Relaxed structures: Imma Ca3GeO(001) on Fm-3m Na2S(110)

1 cell of Ca3GeO(001) on 2 of Na2S(110), with [100] along [001]; the film is strained by −2.4% and −2.5% in the plane and +1.4% along its normal. The learned potential PET-MAD placed the film on the substrate, for up to three pairs of terminations. DFT then relaxed up to 6 Å on each side of the interface, with the rest of the substrate held and the rest of the film rigid, and the same atoms of each slab alone.

The interface (42 Ca, 14 Ge, 32 Na, 14 O and 16 S atoms), relaxed in r2SCAN+rVV10:
118
Lattice="0 6.4759 0 -9.1583 0 0 0 0 56" pbc="T T F"
Na -9.155 1.747 7.542
Na -4.576 1.747 7.542
Na -9.154 4.723 7.548
Na -4.575 4.723 7.548
S -6.864 3.237 7.57
S -2.285 3.237 7.57
S -4.579 0.001 9.723
S 0 0.001 9.723
Na -6.868 1.627 9.803
Na -2.289 1.627 9.803
Na -6.869 4.849 9.8
Na -2.29 4.849 9.8
Na -4.579 1.619 12.071
Na 0 1.619 12.071
S -6.869 3.238 12.071
S -2.29 3.238 12.071
Na -4.579 4.857 12.071
Na 0 4.857 12.071
S -4.579 0 14.361
S 0 0 14.361
Na -6.869 1.619 14.361
Na -2.29 1.619 14.361
Na -6.869 4.857 14.361
Na -2.29 4.857 14.361
Na -4.579 1.619 16.65
Na 0 1.619 16.65
S -6.869 3.238 16.65
S -2.29 3.238 16.65
Na -4.579 4.857 16.65
Na 0 4.857 16.65
S -4.579 0 18.94
S 0 0 18.94
Na -6.869 1.619 18.94
Na -2.29 1.619 18.94
Na -6.869 4.857 18.94
Na -2.29 4.857 18.94
S -6.863 3.21 21.221
Na -9.14 4.807 21.157
Na -4.584 4.809 21.157
Na -4.554 1.597 21.272
Na -0.016 1.596 21.272
S -2.284 3.222 21.251
Na -6.853 5.03 23.241
Na -2.275 5.133 23.171
S -9.113 6.46 23.471
S -4.598 6.462 23.474
Na -6.862 1.849 23.726
Na -2.279 1.846 23.995
Ca -4.497 4.76 25.701
Ca -0.023 4.761 25.703
Ca -6.833 0.393 26.709
Ge -6.837 3.533 26.924
Ge -2.259 3.487 27.032
O -9.092 0.092 27.103
O -4.575 0.093 27.102
Ca -2.254 0.297 27.176
Ca -8.999 1.954 28.465
Ca -4.669 1.952 28.469
Ca -8.921 5.221 28.86
Ca -4.742 5.218 28.856
Ca -2.253 3.438 30.06
Ge -2.253 0.223 30.322
Ge -6.831 0.27 30.405
O -9.123 3.446 30.364
O -4.542 3.448 30.365
Ca -6.832 3.365 30.648
Ca -4.339 1.825 32.047
Ca -0.163 1.81 32.038
Ca -0.168 5.049 32.048
Ca -4.341 5.064 32.039
Ca -6.833 0.199 33.419
O -9.122 0.198 33.735
O -4.544 0.199 33.734
Ge -6.835 3.437 33.717
Ge -2.255 3.438 33.749
Ca -2.253 0.2 34.05
Ca -8.92 1.826 35.422
Ca -4.747 1.812 35.432
Ca -4.742 5.048 35.421
Ca -8.918 5.062 35.431
Ca -2.254 3.437 36.802
Ge -6.834 0.2 37.133
Ge -2.256 0.199 37.1
O -9.123 3.437 37.117
O -4.543 3.436 37.118
Ca -6.832 3.438 37.433
Ca -4.339 1.825 38.814
Ca -0.163 1.81 38.804
Ca -0.168 5.049 38.815
Ca -4.341 5.064 38.806
Ca -6.833 0.199 40.185
O -9.122 0.198 40.501
O -4.544 0.199 40.5
Ge -6.835 3.437 40.483
Ge -2.255 3.438 40.516
Ca -2.253 0.2 40.816
Ca -8.92 1.826 42.189
Ca -4.747 1.812 42.198
Ca -4.742 5.048 42.187
Ca -8.918 5.062 42.197
Ca -2.255 3.369 43.655
Ge -2.256 0.248 43.832
Ge -6.834 0.23 43.914
O -9.113 3.443 43.856
O -4.558 3.441 43.856
Ca -6.833 3.445 44.124
Ca -4.38 5.201 45.399
Ca -0.132 5.199 45.402
Ca -4.466 1.884 45.709
Ca -0.041 1.883 45.705
Ge -2.256 3.504 47.047
Ge -6.835 3.479 47.096
O -4.514 0.001 47.31
O -0.005 0.001 47.311
Ca -6.837 0.293 47.292
Ca -2.257 0.423 47.618
Ca -9.12 4.487 48.504
Ca -4.551 4.487 48.501

The strained slab of Imma Ca3GeO(001) alone (42 Ca, 14 Ge and 14 O atoms), relaxed in r2SCAN+rVV10:
70
Lattice="0 6.4759 0 -9.1583 0 0 0 0 35.84" pbc="T T F"
Ca -9.127 4.455 6.533
Ca -4.519 4.455 6.532
Ca -6.823 0.376 7.491
Ca -2.244 0.29 7.739
O -9.087 6.443 7.734
O -4.559 6.443 7.733
Ge -6.823 3.478 7.972
Ge -2.244 3.46 7.962
Ca -4.61 1.848 9.338
Ca -9.036 1.85 9.334
Ca -8.974 5.167 9.621
Ca -4.671 5.165 9.617
Ca -2.243 3.413 10.932
Ge -2.243 0.206 11.094
Ge -6.822 0.229 11.184
O -9.123 3.415 11.178
O -4.521 3.417 11.178
Ca -6.822 3.363 11.39
Ca -4.328 1.802 12.849
Ca -0.152 1.787 12.84
Ca -4.33 5.041 12.841
Ca -0.158 5.026 12.85
Ca -6.822 0.176 14.221
O -9.111 0.175 14.537
O -4.533 0.176 14.536
Ge -6.824 3.414 14.519
Ge -2.244 3.414 14.551
Ca -2.242 0.176 14.852
Ca -8.909 1.803 16.224
Ca -4.737 1.789 16.233
Ca -8.907 5.04 16.233
Ca -4.731 5.025 16.223
Ca -2.243 3.414 17.604
Ge -6.823 0.177 17.934
Ge -2.245 0.176 17.902
O -9.112 3.414 17.919
O -4.532 3.413 17.92
Ca -6.821 3.414 18.235
Ca -4.328 1.802 19.616
Ca -0.152 1.787 19.606
Ca -4.33 5.041 19.608
Ca -0.158 5.026 19.617
Ca -6.822 0.176 20.987
O -9.111 0.175 21.303
O -4.533 0.176 21.302
Ge -6.824 3.414 21.285
Ge -2.244 3.414 21.318
Ca -2.242 0.176 21.618
Ca -8.909 1.803 22.991
Ca -4.737 1.789 23
Ca -8.907 5.04 22.999
Ca -4.731 5.025 22.989
Ca -2.244 3.346 24.457
Ge -2.245 0.225 24.634
Ge -6.823 0.207 24.716
O -9.102 3.42 24.657
O -4.547 3.418 24.658
Ca -6.822 3.422 24.926
Ca -4.369 5.178 26.201
Ca -0.121 5.176 26.204
Ca -4.455 1.861 26.511
Ca -0.03 1.86 26.507
Ge -2.245 3.481 27.849
Ge -6.824 3.456 27.898
Ca -6.826 0.27 28.094
O -9.152 6.454 28.113
O -4.503 6.454 28.111
Ca -2.246 0.4 28.42
Ca -9.109 4.463 29.306
Ca -4.54 4.464 29.303
